Relaxed point defects in CaIr2Ge2 (I4/mmm)

Each is one defect in a periodic cell, named by the atoms that it adds and removes. Nearby atoms may have rearranged, and its site needn't be the most stable one. Unless it was free, the lattice is the bulk crystal's, which may come from another functional.

One Ca vacancy (Ca9Ge20Ir20), relaxed in r2SCAN:
49
Lattice="-8.3193 4.1597 0 -6.2395 -6.2395 -5.179 -10.3992 -6.2395 5.179" pbc="T T T"
Ge -8.282 -4.197 -3.879
Ge -12.516 -4.119 -3.883
Ir -10.39 -8.321 -2.603
Ir -16.639 -6.229 -2.597
Ir -12.484 -6.231 -2.606
Ir -10.4 -4.156 -2.613
Ir -8.317 -2.09 -2.6
Ir -10.406 0.009 -2.59
Ir -8.318 -6.239 -2.546
Ir -14.557 -4.16 -2.545
Ir -6.239 -4.157 -2.54
Ir -12.476 -2.081 -2.542
Ge -14.599 -10.44 -1.299
Ge -14.559 -6.25 -1.297
Ge -18.717 -6.24 -1.3
Ge -10.41 -6.236 -1.315
Ge -14.556 -2.081 -1.274
Ge -10.386 -2.081 -1.302
Ge -6.237 -2.069 -1.295
Ge -10.363 2.116 -1.309
Ca -20.806 -8.332 -0.002
Ca -16.639 -8.343 0.003
Ca -12.497 -8.338 -0.01
Ca -16.638 -4.172 0
Ca -12.479 -4.16 0
Ca -8.32 -4.148 0
Ca -12.461 0.019 0.01
Ca -8.32 0.023 -0.003
Ca -4.152 0.012 0.002
Ge -14.595 -10.436 1.309
Ge -18.721 -6.25 1.295
Ge -14.572 -6.238 1.302
Ge -10.402 -6.239 1.274
Ge -14.548 -2.083 1.315
Ge -10.399 -2.069 1.297
Ge -6.241 -2.079 1.3
Ge -10.359 2.121 1.299
Ir -12.482 -6.238 2.542
Ir -18.719 -4.162 2.54
Ir -10.401 -4.159 2.545
Ir -16.64 -2.08 2.546
Ir -14.552 -8.328 2.59
Ir -16.641 -6.229 2.6
Ir -14.558 -4.164 2.613
Ir -12.474 -2.089 2.606
Ir -8.319 -2.09 2.597
Ir -14.568 0.002 2.603
Ge -12.442 -4.201 3.883
Ge -16.676 -4.122 3.879

One Ir vacancy (Ca10Ge20Ir19), relaxed in r2SCAN:
49
Lattice="-8.3193 4.1597 0 -6.2395 -6.2395 -5.179 -10.3992 -6.2395 5.179" pbc="T T T"
Ca -14.554 -2.075 -5.154
Ge -12.455 -4.184 -3.872
Ge -8.145 -4.164 -3.706
Ir -10.43 -8.346 -2.608
Ir -12.479 -6.264 -2.596
Ir -8.353 -6.288 -2.594
Ir -16.643 -6.247 -2.581
Ir -10.346 -4.184 -2.605
Ir -14.555 -4.14 -2.579
Ir -12.443 -2.119 -2.589
Ir -8.359 -2.041 -2.593
Ir -10.453 0.021 -2.599
Ge -6.243 -2.237 -1.477
Ge -14.562 -1.93 -1.471
Ge -14.573 -10.398 -1.256
Ge -10.414 -6.266 -1.296
Ge -18.732 -6.244 -1.3
Ge -14.558 -6.232 -1.305
Ge -10.4 -2.083 -1.287
Ge -10.382 2.098 -1.288
Ca -20.804 -8.317 0.035
Ca -16.638 -8.316 0.021
Ca -12.506 -8.335 0.024
Ca -8.314 -4.166 -0.023
Ca -16.617 -4.141 -0.014
Ca -12.496 -4.146 -0.025
Ca -12.5 -0.003 -0.014
Ca -8.298 -0.017 -0.016
Ca -4.162 0.005 -0.004
Ge -18.748 -6.215 1.298
Ge -14.545 -6.206 1.306
Ge -10.399 -6.225 1.291
Ge -14.564 -2.073 1.271
Ge -10.402 -2.077 1.298
Ge -6.255 -2.105 1.258
Ge -10.407 2.052 1.293
Ge -14.742 -10.389 1.487
Ir -14.526 -8.265 2.595
Ir -16.648 -6.26 2.595
Ir -12.454 -6.203 2.607
Ir -10.392 -4.15 2.584
Ir -18.718 -4.148 2.587
Ir -14.545 -4.143 2.603
Ir -16.641 -2.069 2.595
Ir -12.486 -2.084 2.592
Ir -8.318 -2.086 2.592
Ir -14.584 -0.011 2.6
Ge -16.636 -4.169 3.868
Ge -12.458 -4.144 3.927

One Ge vacancy (Ca10Ge19Ir20), relaxed in r2SCAN:
49
Lattice="-8.3193 4.1597 0 -6.2395 -6.2395 -5.179 -10.3992 -6.2395 5.179" pbc="T T T"
Ca -14.558 -2.085 -5.148
Ge -12.475 -4.168 -3.817
Ge -8.329 -4.155 -3.825
Ir -10.406 -8.371 -2.572
Ir -16.67 -6.265 -2.576
Ir -12.438 -6.27 -2.576
Ir -8.204 -6.249 -2.584
Ir -6.245 -4.26 -2.596
Ir -10.399 -4.165 -2.551
Ir -14.56 -4.07 -2.591
Ir -12.592 -2.073 -2.58
Ir -8.366 -2.07 -2.557
Ir -10.401 0.028 -2.554
Ge -14.557 -6.194 -1.356
Ge -14.572 -10.39 -1.273
Ge -10.318 -6.272 -1.327
Ge -10.485 -2.07 -1.309
Ge -6.248 -2.142 -1.343
Ge -10.388 2.099 -1.262
Ge -18.728 -6.266 -1.245
Ca -12.483 -8.305 0.011
Ca -8.272 -4.211 -0.03
Ca -16.582 -4.12 -0.032
Ca -12.537 -4.123 -0.044
Ca -12.547 -0.061 -0.04
Ca -20.839 -8.322 0.069
Ca -16.635 -8.34 0.07
Ca -8.321 0.009 0.065
Ca -4.134 -0.018 0.064
Ge -14.554 -10.388 1.349
Ge -18.722 -6.23 1.329
Ge -14.555 -6.226 1.306
Ge -10.387 -6.24 1.3
Ge -14.568 -2.092 1.305
Ge -10.42 -2.093 1.301
Ge -6.241 -2.112 1.306
Ge -10.408 2.062 1.345
Ir -14.538 -8.3 2.609
Ir -16.638 -6.249 2.606
Ir -12.466 -6.228 2.6
Ir -14.564 -4.167 2.641
Ir -10.403 -4.164 2.594
Ir -18.706 -4.15 2.614
Ir -16.643 -2.089 2.647
Ir -12.493 -2.095 2.636
Ir -8.326 -2.081 2.585
Ir -14.568 -0.02 2.64
Ge -16.639 -4.18 3.925
Ge -12.479 -4.167 3.919
